Relaxed structures: P-4m2 InGaSb2(100) [zincblende (110)] on R-3m CuAlO2(01-12)

3 cells of InGaSb2(100) on 5 of CuAlO2(01-12), with [001] along [20-2-1]; the film is strained by +2.5% and −4.5% in the plane and +0.2% along its normal. The learned potential PET-MAD placed the film on the substrate, for up to three pairs of terminations. DFT then relaxed up to 6 Å on each side of the interface, with the rest of the substrate held and the rest of the film rigid, and the same atoms of each slab alone.

The interface (40 Al, 40 Cu, 15 Ga, 15 In, 80 O and 30 Sb atoms), relaxed in r2SCAN+rVV10:
220
Lattice="2.8343 5.8806 0 -11.3372 5.8806 0 0 0 53.76" pbc="T T F"
O -4.253 2.818 6.719
O -1.418 2.818 6.719
O -9.921 8.699 6.719
O -7.087 8.699 6.719
O -4.253 8.699 6.719
Cu -1.417 1.032 7.207
Cu -9.92 6.912 7.207
Cu -7.086 6.912 7.207
Cu -4.251 6.912 7.207
Cu -1.417 6.912 7.207
Al -5.669 3.791 7.284
Al -2.835 3.791 7.284
Al -0.001 3.791 7.284
Al -8.504 9.671 7.284
Al -5.669 9.671 7.284
O -7.087 5.087 7.628
O -4.252 5.087 7.628
O -1.418 5.087 7.628
O 1.416 5.087 7.628
O -7.087 10.967 7.628
O -5.67 3.541 9.117
O -2.835 3.541 9.117
O -0.001 3.541 9.117
O -8.504 9.421 9.117
O -5.67 9.421 9.117
Cu -2.833 1.752 9.588
Cu 0.001 1.752 9.588
Al -7.087 4.711 9.558
Al -4.253 4.711 9.558
Al -1.418 4.711 9.558
Al 1.416 4.711 9.558
Cu -8.502 7.633 9.588
Cu -5.668 7.633 9.588
Cu -2.833 7.633 9.588
Al -7.087 10.591 9.558
O -8.503 5.853 10.066
O -5.669 5.853 10.066
O -2.835 5.853 10.066
O 0 5.853 10.066
O -8.503 11.734 10.066
O -7.086 4.255 11.414
O -4.252 4.255 11.414
O -1.417 4.255 11.414
O 1.417 4.255 11.414
O -7.086 10.135 11.414
Cu -4.252 2.466 11.924
Cu -1.417 2.466 11.924
Al -8.503 5.406 11.924
Al -5.669 5.406 11.924
Al -2.834 5.406 11.924
Al 0 5.406 11.924
Cu -9.92 8.346 11.924
Cu -7.086 8.346 11.924
Cu -4.252 8.346 11.924
Al -8.503 11.286 11.924
O -9.92 6.558 12.442
O -7.086 6.558 12.442
O -4.252 6.558 12.442
O -1.417 6.557 12.442
O 1.417 6.557 12.442
O -8.503 4.937 13.763
O -5.669 4.937 13.763
O -2.834 4.937 13.763
O 0 4.937 13.763
O -8.503 10.818 13.763
Cu -5.669 3.148 14.282
Cu -2.834 3.148 14.282
Cu 0 3.148 14.282
Al -9.92 6.089 14.282
Al -7.086 6.089 14.282
Al -4.252 6.089 14.282
Al -1.417 6.089 14.282
Al 1.417 6.089 14.282
Cu -8.503 9.029 14.282
Cu -5.669 9.029 14.282
O 0 1.36 14.8
O -8.503 7.241 14.8
O -5.669 7.241 14.8
O -2.834 7.241 14.8
O 0 7.241 14.8
O -9.92 5.62 16.121
O -7.086 5.62 16.121
O -4.251 5.62 16.121
O -1.417 5.62 16.121
O 1.417 5.62 16.121
Al 0 0.891 16.639
Cu -7.086 3.832 16.639
Cu -4.252 3.831 16.639
Cu -1.417 3.831 16.639
Cu 1.417 3.831 16.639
Al -8.503 6.772 16.639
Al -5.669 6.772 16.639
Al -2.834 6.772 16.639
Al 0 6.772 16.639
Cu -7.086 9.712 16.639
O -1.417 2.043 17.157
O -9.92 7.924 17.157
O -7.086 7.924 17.157
O -4.252 7.924 17.157
O -1.417 7.924 17.157
O 0 0.422 18.479
O -8.503 6.303 18.479
O -5.669 6.303 18.479
O -2.834 6.303 18.479
O 0 6.303 18.479
Al -1.417 1.574 18.997
Cu -8.503 4.515 18.997
Cu -5.669 4.515 18.997
Cu -2.834 4.515 18.997
Cu 0 4.515 18.997
Al -9.92 7.455 18.997
Al -7.086 7.455 18.997
Al -4.252 7.455 18.997
Al -1.417 7.455 18.997
Cu -8.503 10.395 18.997
O -2.839 2.728 19.505
O -0.006 2.725 19.5
O -8.498 8.604 19.508
O -5.665 8.607 19.519
O -2.832 8.609 19.517
O -1.424 1.129 20.847
O -9.918 6.994 20.846
O -7.079 6.996 20.859
O -4.251 7.005 20.861
O -1.418 7.012 20.855
Al -2.843 2.27 21.346
Al 0.001 2.261 21.335
Cu -9.912 5.21 21.341
Cu -1.425 5.233 21.342
Cu 1.417 5.222 21.304
Cu -7.087 5.216 21.355
Cu -4.246 5.232 21.353
Al -8.488 8.144 21.363
Al -5.669 8.15 21.392
Al -2.839 8.152 21.371
O -1.442 3.439 21.799
O 1.407 3.429 21.757
O -4.237 3.451 21.843
O -7.076 9.306 21.845
O -4.238 9.311 21.85
O -0.007 1.877 23.244
O -2.835 1.882 23.269
O -5.663 7.746 23.305
O -2.807 7.735 23.254
O -8.527 7.766 23.266
Cu -0.023 0.08 23.64
Al -1.417 3.114 23.6
Al 1.424 3.173 23.568
Al -4.265 3.121 23.657
Cu -0.008 5.941 23.708
Cu -8.486 5.954 23.719
Al -7.085 9.049 23.727
Al -4.247 9.011 23.699
Cu -5.661 5.929 23.803
Cu -2.828 5.91 23.786
O -0.022 4.121 24.084
O -8.545 10.091 24.082
O -5.636 10.061 24.189
O -5.644 4.119 24.259
O -2.817 4.062 24.378
Sb -3.832 7.003 26.451
Sb -7.634 8.539 26.598
In -2.565 4.54 26.731
Sb 0.144 5.177 26.691
In -6.383 6.138 27.034
In 1.032 2.615 27.282
Sb -3.484 2.697 28.763
Ga -7.057 9.943 28.81
Sb 0.218 0.571 28.948
Ga -3.227 7.957 28.867
Sb -7.288 4.407 28.95
Ga 0.432 6.165 29.08
In 1.004 2.188 31.136
In -2.851 4.136 31.098
In -6.583 6.116 31.111
Sb -3.865 6.726 31.14
Sb -7.644 8.708 31.122
Sb -0.148 4.754 31.217
Sb 0.276 0.648 33.362
Sb -3.503 2.608 33.362
Sb -7.282 4.568 33.362
Ga 0.522 6.119 33.362
Ga -3.257 8.08 33.362
Ga -7.036 10.04 33.362
In 0.974 2.198 35.589
In -2.805 4.158 35.589
Sb -0.106 4.779 35.588
In -6.584 6.118 35.589
Sb -3.885 6.739 35.588
Sb -7.664 8.7 35.588
Sb 0.276 0.648 37.814
Sb -3.503 2.608 37.814
Sb -7.282 4.568 37.814
Ga 0.522 6.119 37.815
Ga -3.257 8.08 37.815
Ga -7.036 10.04 37.815
In 0.974 2.198 40.041
In -2.805 4.158 40.041
Sb -0.106 4.779 40.041
In -6.584 6.118 40.041
Sb -3.885 6.739 40.041
Sb -7.664 8.7 40.041
Sb 0.276 0.648 42.267
Sb -3.503 2.608 42.267
Sb -7.282 4.568 42.267
Ga 0.522 6.119 42.268
Ga -3.257 8.08 42.268
Ga -7.036 10.04 42.268
Sb -0.127 4.731 44.433
Sb -3.906 6.691 44.433
Sb -7.685 8.651 44.433
In 0.938 2.122 44.604
In -2.841 4.082 44.604
In -6.621 6.042 44.604
Ga 0.723 6.519 46.146
Ga -3.056 8.479 46.146
Ga -6.835 10.439 46.146
Sb 0.346 0.765 47.035
Sb -3.433 2.725 47.035
Sb -7.212 4.686 47.035

The strained slab of P-4m2 InGaSb2(100) [zincblende (110)] alone (15 Ga, 15 In and 30 Sb atoms), relaxed in r2SCAN+rVV10:
60
Lattice="2.8343 5.8806 0 -11.3372 5.8806 0 0 0 33.6" pbc="T T F"
Sb 0.014 5.005 6.514
Sb -3.764 6.967 6.512
Sb -7.545 8.924 6.514
In 1.189 2.64 7.298
In -2.589 4.601 7.297
In -6.367 6.562 7.3
Ga 0.519 6.091 8.898
Ga -3.259 8.051 8.897
Ga -7.038 10.012 8.898
Sb 0.281 0.63 8.972
Sb -3.498 2.592 8.97
Sb -7.278 4.552 8.971
In 0.975 2.212 11.199
In -2.802 4.173 11.198
Sb -0.093 4.807 11.181
In -6.582 6.133 11.199
Sb -3.871 6.767 11.18
Sb -7.654 8.727 11.181
Sb 0.286 0.651 13.415
Sb -3.493 2.612 13.415
Sb -7.272 4.572 13.415
Ga 0.531 6.123 13.415
Ga -3.248 8.083 13.415
Ga -7.027 10.043 13.415
In 0.984 2.201 15.642
In -2.796 4.162 15.642
Sb -0.097 4.783 15.641
In -6.575 6.122 15.642
Sb -3.876 6.743 15.641
Sb -7.655 8.703 15.641
Sb 0.286 0.651 17.867
Sb -3.493 2.612 17.867
Sb -7.272 4.572 17.867
Ga 0.531 6.123 17.868
Ga -3.248 8.083 17.868
Ga -7.027 10.043 17.868
In 0.984 2.201 20.094
In -2.796 4.162 20.094
Sb -0.097 4.783 20.094
In -6.575 6.122 20.094
Sb -3.876 6.743 20.094
Sb -7.655 8.703 20.094
Sb 0.286 0.651 22.32
Sb -3.493 2.612 22.32
Sb -7.272 4.572 22.32
Ga 0.531 6.123 22.321
Ga -3.248 8.083 22.321
Ga -7.027 10.043 22.321
Sb -0.117 4.734 24.486
Sb -3.896 6.694 24.486
Sb -7.676 8.655 24.486
In 0.947 2.126 24.657
In -2.832 4.086 24.657
In -6.611 6.046 24.657
Ga 0.733 6.522 26.199
Ga -3.046 8.483 26.199
Ga -6.825 10.443 26.199
Sb 0.356 0.769 27.088
Sb -3.424 2.729 27.088
Sb -7.202 4.689 27.088

The interface (40 Al, 40 Cu, 15 Ga, 15 In, 80 O and 30 Sb atoms), relaxed in r2SCAN+rVV10:
220
Lattice="2.8343 5.8806 0 -11.3372 5.8806 0 0 0 53.76" pbc="T T F"
O -4.253 2.818 6.76
O -1.418 2.818 6.76
O -9.921 8.699 6.76
O -7.087 8.699 6.76
O -4.253 8.699 6.76
Cu -1.417 1.032 7.248
Cu -9.92 6.912 7.248
Cu -7.086 6.912 7.248
Cu -4.251 6.912 7.248
Cu -1.417 6.912 7.248
Al -5.669 3.791 7.325
Al -2.835 3.791 7.325
Al -0.001 3.791 7.325
Al -8.504 9.671 7.325
Al -5.669 9.671 7.325
O -7.087 5.087 7.67
O -4.252 5.087 7.67
O -1.418 5.087 7.67
O 1.416 5.087 7.67
O -7.087 10.967 7.67
O -5.67 3.541 9.158
O -2.835 3.541 9.158
O -0.001 3.541 9.158
O -8.504 9.421 9.158
O -5.67 9.421 9.158
Cu -2.833 1.752 9.63
Cu 0.001 1.752 9.63
Al -7.087 4.711 9.599
Al -4.253 4.711 9.599
Al -1.418 4.711 9.599
Al 1.416 4.711 9.599
Cu -8.502 7.633 9.63
Cu -5.668 7.633 9.63
Cu -2.833 7.633 9.63
Al -7.087 10.591 9.599
O -8.503 5.853 10.107
O -5.669 5.853 10.107
O -2.835 5.853 10.107
O 0 5.853 10.107
O -8.503 11.734 10.107
O -7.086 4.255 11.456
O -4.252 4.255 11.456
O -1.417 4.255 11.456
O 1.417 4.255 11.456
O -7.086 10.135 11.456
Cu -4.252 2.466 11.965
Cu -1.417 2.466 11.965
Al -8.503 5.406 11.965
Al -5.669 5.406 11.965
Al -2.834 5.406 11.965
Al 0 5.406 11.965
Cu -9.92 8.346 11.965
Cu -7.086 8.346 11.965
Cu -4.252 8.346 11.965
Al -8.503 11.286 11.965
O -9.92 6.558 12.483
O -7.086 6.558 12.483
O -4.252 6.558 12.483
O -1.417 6.557 12.483
O 1.417 6.557 12.483
O -8.503 4.937 13.805
O -5.669 4.937 13.805
O -2.834 4.937 13.805
O 0 4.937 13.805
O -8.503 10.818 13.805
Cu -5.669 3.148 14.323
Cu -2.834 3.148 14.323
Cu 0 3.148 14.323
Al -9.92 6.089 14.323
Al -7.086 6.089 14.323
Al -4.252 6.089 14.323
Al -1.417 6.089 14.323
Al 1.417 6.089 14.323
Cu -8.503 9.029 14.323
Cu -5.669 9.029 14.323
O 0 1.36 14.841
O -8.503 7.241 14.841
O -5.669 7.241 14.841
O -2.834 7.241 14.841
O 0 7.241 14.841
O -9.92 5.62 16.162
O -7.086 5.62 16.162
O -4.251 5.62 16.162
O -1.417 5.62 16.162
O 1.417 5.62 16.162
Al 0 0.891 16.68
Cu -7.086 3.832 16.68
Cu -4.252 3.831 16.68
Cu -1.417 3.831 16.68
Cu 1.417 3.831 16.68
Al -8.503 6.772 16.68
Al -5.669 6.772 16.68
Al -2.834 6.772 16.68
Al 0 6.772 16.68
Cu -7.086 9.712 16.68
O -1.417 2.043 17.199
O -9.92 7.924 17.199
O -7.086 7.924 17.199
O -4.252 7.924 17.199
O -1.417 7.924 17.199
O 0 0.422 18.52
O -8.503 6.303 18.52
O -5.669 6.303 18.52
O -2.834 6.303 18.52
O 0 6.303 18.52
Al -1.417 1.574 19.038
Cu -8.503 4.515 19.038
Cu -5.669 4.515 19.038
Cu -2.834 4.515 19.038
Cu 0 4.515 19.038
Al -9.92 7.455 19.038
Al -7.086 7.455 19.038
Al -4.252 7.455 19.038
Al -1.417 7.455 19.038
Cu -8.503 10.395 19.038
O -2.842 2.725 19.541
O 0.004 2.724 19.546
O -2.839 8.61 19.549
O -8.498 8.607 19.559
O -5.663 8.609 19.561
O -1.419 1.111 20.883
O -9.915 6.992 20.895
O -7.082 7.002 20.9
O -4.25 7.013 20.9
O -1.428 7.011 20.891
Cu -1.421 5.222 21.347
Al -2.837 2.26 21.376
Al 0.013 2.259 21.396
Cu -9.918 5.214 21.401
Cu -7.081 5.233 21.404
Cu -4.259 5.234 21.393
Cu 1.424 5.208 21.376
Al -8.502 8.147 21.428
Al -5.671 8.151 21.416
Al -2.844 8.156 21.391
O -1.43 3.426 21.794
O -4.28 3.441 21.853
O 1.422 3.423 21.875
O -7.069 9.306 21.893
O -4.232 9.334 21.897
O -2.843 1.865 23.281
O -0.027 1.874 23.294
O -8.505 7.738 23.324
O -5.634 7.722 23.296
O -2.834 7.777 23.325
Al -1.411 3.156 23.601
Cu 0.01 0.057 23.738
Al -4.249 3.103 23.657
Al 1.417 3.155 23.749
Cu -0.025 5.947 23.675
Al -7.083 9 23.746
Al -4.264 8.999 23.715
Cu -8.491 5.916 23.82
Cu -5.659 5.894 23.819
Cu -2.832 5.945 23.767
O -2.852 4.106 24.114
O -0.045 4.196 24.12
O -8.479 10.048 24.224
O -5.643 9.99 24.296
O -5.638 4.057 24.505
Sb -6.862 6.94 26.373
Sb 0.822 2.712 26.608
Ga -5.37 4.745 26.606
Sb -2.759 5.234 26.625
Ga -1.679 2.945 27.364
Ga -9.206 6.512 27.42
In 1.428 4.435 28.801
In -6.019 8.179 28.793
Sb -3.372 9.094 28.785
In -2.435 6.478 29.086
Sb 0.307 7.01 29.062
Sb -7.186 10.706 29.18
Sb 0.782 2.92 31.133
Ga -1.795 2.481 31.242
Ga -5.661 4.405 31.154
Sb -3.063 4.822 31.239
Ga -9.369 6.419 31.241
Sb -6.76 6.802 31.153
In 1.451 4.427 33.422
In -2.328 6.388 33.422
Sb 0.371 7.009 33.421
In -6.107 8.348 33.422
Sb -3.408 8.969 33.421
Sb -7.187 10.929 33.421
Ga -1.835 2.468 35.648
Sb 0.753 2.877 35.648
Ga -5.615 4.429 35.648
Sb -3.026 4.838 35.648
Ga -9.394 6.389 35.648
Sb -6.805 6.798 35.648
In 1.451 4.427 37.874
In -2.328 6.388 37.874
Sb 0.371 7.009 37.874
In -6.107 8.348 37.874
Sb -3.408 8.969 37.874
Sb -7.187 10.929 37.874
Ga -1.835 2.468 40.101
Sb 0.753 2.877 40.1
Ga -5.615 4.429 40.101
Sb -3.026 4.838 40.1
Ga -9.394 6.389 40.101
Sb -6.805 6.798 40.1
In 1.451 4.427 42.327
In -2.328 6.388 42.327
Sb 0.371 7.009 42.327
In -6.107 8.348 42.327
Sb -3.408 8.969 42.327
Sb -7.187 10.929 42.327
Sb 0.739 2.835 44.542
Sb -3.04 4.795 44.542
Sb -6.819 6.755 44.542
Ga -1.857 2.414 44.613
Ga -5.636 4.374 44.613
Ga -9.415 6.334 44.613
In 1.665 4.836 46.215
In -2.114 6.796 46.215
In -5.893 8.756 46.215
Sb -2.346 1.318 47
Sb -6.125 3.279 47
Sb -9.904 5.239 47

The strained slab of P-4m2 InGaSb2(100) [zincblende (110)] alone (15 Ga, 15 In and 30 Sb atoms), relaxed in r2SCAN+rVV10:
60
Lattice="2.8343 5.8806 0 -11.3372 5.8806 0 0 0 33.6" pbc="T T F"
Sb 0.839 3.008 6.501
Sb -2.941 4.965 6.505
Sb -6.722 6.926 6.505
Ga -1.611 2.887 7.41
Ga -5.392 4.848 7.411
Ga -9.172 6.809 7.411
In 1.44 4.396 8.913
In -2.339 6.356 8.914
In -6.119 8.317 8.915
Sb 0.367 6.984 9.145
Sb -3.412 8.944 9.146
Sb -7.192 10.905 9.146
Sb 0.773 2.912 11.246
Sb -3.006 4.871 11.246
Sb -6.785 6.831 11.247
Ga -1.825 2.492 11.334
Ga -5.604 4.453 11.335
Ga -9.383 6.413 11.334
In 1.455 4.431 13.52
In -2.324 6.391 13.52
Sb 0.375 7.012 13.519
In -6.103 8.351 13.52
Sb -3.404 8.972 13.519
Sb -7.183 10.932 13.519
Ga -1.832 2.471 15.746
Sb 0.757 2.881 15.746
Ga -5.611 4.432 15.746
Sb -3.022 4.841 15.746
Ga -9.39 6.392 15.746
Sb -6.801 6.801 15.746
In 1.455 4.431 17.973
In -2.324 6.391 17.973
Sb 0.375 7.012 17.972
In -6.103 8.351 17.973
Sb -3.404 8.972 17.972
Sb -7.183 10.932 17.972
Ga -1.832 2.471 20.199
Sb 0.757 2.881 20.199
Ga -5.611 4.432 20.199
Sb -3.022 4.841 20.199
Ga -9.39 6.392 20.199
Sb -6.801 6.801 20.199
In 1.455 4.431 22.425
In -2.324 6.391 22.425
Sb 0.375 7.012 22.425
In -6.103 8.351 22.425
Sb -3.404 8.972 22.425
Sb -7.183 10.932 22.425
Sb 0.743 2.838 24.64
Sb -3.036 4.798 24.64
Sb -6.816 6.758 24.64
Ga -1.853 2.417 24.711
Ga -5.632 4.377 24.711
Ga -9.411 6.337 24.711
In 1.669 4.839 26.313
In -2.11 6.799 26.313
In -5.889 8.759 26.313
Sb -2.342 1.321 27.098
Sb -6.121 3.282 27.098
Sb -9.9 5.242 27.098
